Relaxed point defects in CuBiW2O8 (C2/c)

Each is one defect in a periodic cell, named by the atoms that it adds and removes. Nearby atoms may have rearranged, and its site needn't be the most stable one. Unless it was free, the lattice is the bulk crystal's, which may come from another functional.

Nb in place of one W atom (Bi8Cu8NbO64W15, charge +1), loosely relaxed in r2SCAN:
96
Lattice="-10.7863 0 0.0761 -0.6861 0 -11.6085 5.0501 -10.5955 -5.8423" pbc="T T T"
O -0.129 -8.961 -15.233
O -6.45 -6.203 -14.877
O -3.138 -9.542 -14.663
Cu -6.082 -8.004 -14.677
O 1.364 -6.567 -14.508
O -5.928 -9.771 -14.148
O -1.726 -6.921 -13.706
Nb -7.801 -5.696 -13.48
O 2.219 -9.768 -13.409
O -3.117 -4.48 -13.328
W -2.706 -10.577 -13.09
W 3.753 -10.548 -13
Bi 0.54 -8.24 -13.026
W -1.568 -5.261 -12.972
Bi -4.685 -2.835 -12.973
O -1.126 -9.901 -12.711
O -6.345 -4.579 -12.646
O 2.667 -7.124 -12.372
O -2.644 -1.635 -12.323
O -3.763 -9.689 -11.898
O -7.689 -4.349 -11.923
O -0.222 -6.296 -11.786
O -5.672 -1.07 -11.757
Cu -8.021 -2.566 -11.721
Cu -3.371 -7.925 -11.553
O -6.574 -9.475 -11.364
O -1.088 -4.167 -11.419
O -3.008 -6.142 -11.224
O -8.432 -0.814 -11.221
O 1.067 -8.977 -10.819
O -4.257 -3.677 -10.782
O -5.66 -6.168 -10.457
O -0.268 -0.868 -10.479
W -5.214 -0.015 -10.186
Bi -7.411 -7.68 -10.126
W 0.056 -5.307 -10.141
Bi -1.968 -2.363 -10.099
O 1.707 -5.854 -9.974
W -4.15 -5.347 -10.035
W -9.539 -0.05 -10.004
O -3.643 -0.718 -9.81
O -5.164 -8.946 -9.387
O 0.153 -3.657 -9.374
O -6.285 -0.9 -9.01
O 2.601 -9.537 -8.923
O -0.919 -6.247 -8.898
O -2.757 -4.268 -8.866
Cu -0.473 -8.005 -8.662
Cu -5.931 -2.677 -8.718
O -3.691 -6.402 -8.476
O -9.066 -1.104 -8.455
O -0.154 -9.794 -8.401
O -5.578 -4.455 -8.373
O -6.825 -6.905 -7.882
O -1.445 -1.622 -7.901
O -2.8 -9.723 -7.564
O -8.216 -4.446 -7.551
W 3.054 -10.56 -7.359
W -2.328 -5.305 -7.302
W -1.282 -10.541 -7.174
Bi -4.526 -8.208 -7.207
Bi 0.892 -2.879 -7.236
W -6.689 -5.242 -7.145
O -6.168 -9.865 -6.87
O -0.805 -4.544 -6.871
O -2.287 -6.935 -6.487
O -7.711 -1.644 -6.454
O 1.972 -9.695 -6.173
O -3.447 -4.403 -6.095
O -5.306 -6.327 -5.964
O 0.059 -1.03 -5.986
Cu 2.318 -7.909 -5.903
Cu -3.042 -2.608 -5.891
O -0.782 -9.487 -5.637
O 2.66 -6.123 -5.572
O -6.199 -4.163 -5.598
O -2.729 -0.833 -5.494
O 1.475 -3.653 -5.064
O -4.005 -8.956 -4.939
O 0.007 -6.08 -4.709
O -5.348 -0.869 -4.624
W -4.679 -5.196 -4.534
Bi -1.578 -7.706 -4.303
W 1.568 -5.335 -4.334
Bi -7.094 -2.399 -4.298
W -3.824 -0.054 -4.253
W -10.277 -0.002 -4.333
O -3.198 -5.987 -4.015
O -8.715 -0.731 -3.956
O -4.76 -3.655 -3.592
O -0.551 -0.891 -3.219
O -7.918 -4.308 -3.028
Cu -0.173 -2.671 -2.928
O -3.298 -1.105 -2.72
O 0.194 -4.457 -2.598
O -6.53 -1.626 -2.038

Nb in place of one W atom (Bi8Cu8NbO64W15, atomic moments summing to 0.9 μB), loosely relaxed in r2SCAN:
96
Lattice="-10.7863 0 0.0761 -0.6861 0 -11.6085 5.0501 -10.5955 -5.8423" pbc="T T T"
O -0.106 -8.979 -15.226
O -6.459 -6.184 -14.884
O -3.15 -9.531 -14.657
Cu -6.07 -7.975 -14.657
O 1.363 -6.573 -14.521
O -5.935 -9.754 -14.149
O -1.725 -6.916 -13.706
Nb -7.76 -5.712 -13.49
O 2.216 -9.772 -13.404
O -3.123 -4.472 -13.356
W -2.711 -10.57 -13.086
W 3.755 -10.547 -13.002
Bi 0.556 -8.224 -13.029
W -1.584 -5.256 -12.97
Bi -4.722 -2.843 -12.994
O -1.132 -9.89 -12.714
O -6.369 -4.56 -12.608
O 2.667 -7.141 -12.376
O -2.634 -1.633 -12.326
O -3.769 -9.679 -11.89
O -7.713 -4.35 -11.891
O -0.222 -6.292 -11.785
O -5.678 -1.085 -11.751
Cu -8.032 -2.573 -11.656
Cu -3.382 -7.907 -11.568
O -6.571 -9.473 -11.365
O -1.096 -4.164 -11.418
O -3.01 -6.125 -11.239
O -8.439 -0.815 -11.208
O 1.062 -8.976 -10.817
O -4.236 -3.67 -10.789
O -5.647 -6.197 -10.488
O -0.282 -0.858 -10.473
W -5.223 -0.022 -10.178
Bi -7.395 -7.681 -10.134
W 0.058 -5.305 -10.143
Bi -1.986 -2.37 -10.1
O 1.704 -5.86 -9.968
W -4.159 -5.34 -10.029
W -9.551 -0.042 -10
O -3.654 -0.74 -9.806
O -5.167 -8.947 -9.385
O 0.165 -3.655 -9.382
O -6.3 -0.907 -9.004
O 2.601 -9.538 -8.922
O -0.915 -6.244 -8.893
O -2.755 -4.269 -8.861
Cu -5.972 -2.699 -8.753
Cu -0.474 -8.005 -8.657
O -3.684 -6.405 -8.495
O -0.158 -9.793 -8.396
O -5.586 -4.478 -8.433
O -9.075 -1.092 -8.449
O -6.811 -6.924 -7.893
O -1.449 -1.613 -7.905
O -2.805 -9.734 -7.555
O -8.203 -4.436 -7.559
W 3.055 -10.561 -7.357
W -2.297 -5.317 -7.306
W -1.287 -10.546 -7.166
Bi -4.543 -8.17 -7.196
W -6.674 -5.254 -7.15
Bi 0.916 -2.894 -7.226
O -6.174 -9.852 -6.867
O -0.777 -4.527 -6.881
O -2.27 -6.956 -6.51
O -7.712 -1.632 -6.452
O 1.97 -9.702 -6.167
O -3.391 -4.42 -6.067
O -5.288 -6.299 -6.013
O 0.057 -1.029 -5.984
Cu 2.315 -7.912 -5.91
Cu -3.008 -2.624 -5.838
O -0.781 -9.501 -5.631
O 2.656 -6.123 -5.597
O -6.2 -4.143 -5.642
O -2.725 -0.837 -5.483
O 1.482 -3.65 -5.056
O -4.005 -8.959 -4.951
O 0.007 -6.066 -4.703
O -5.349 -0.861 -4.625
W -4.638 -5.142 -4.548
Bi -1.619 -7.673 -4.295
W 1.581 -5.343 -4.333
Bi -7.065 -2.442 -4.287
W -3.826 -0.05 -4.25
W -10.272 -0.003 -4.331
O -3.235 -6.118 -3.999
O -8.714 -0.732 -3.954
O -4.822 -3.596 -3.584
O -0.553 -0.89 -3.214
O -7.898 -4.318 -3.038
Cu -0.168 -2.671 -2.929
O -3.307 -1.102 -2.713
O 0.193 -4.455 -2.584
O -6.529 -1.633 -2.029
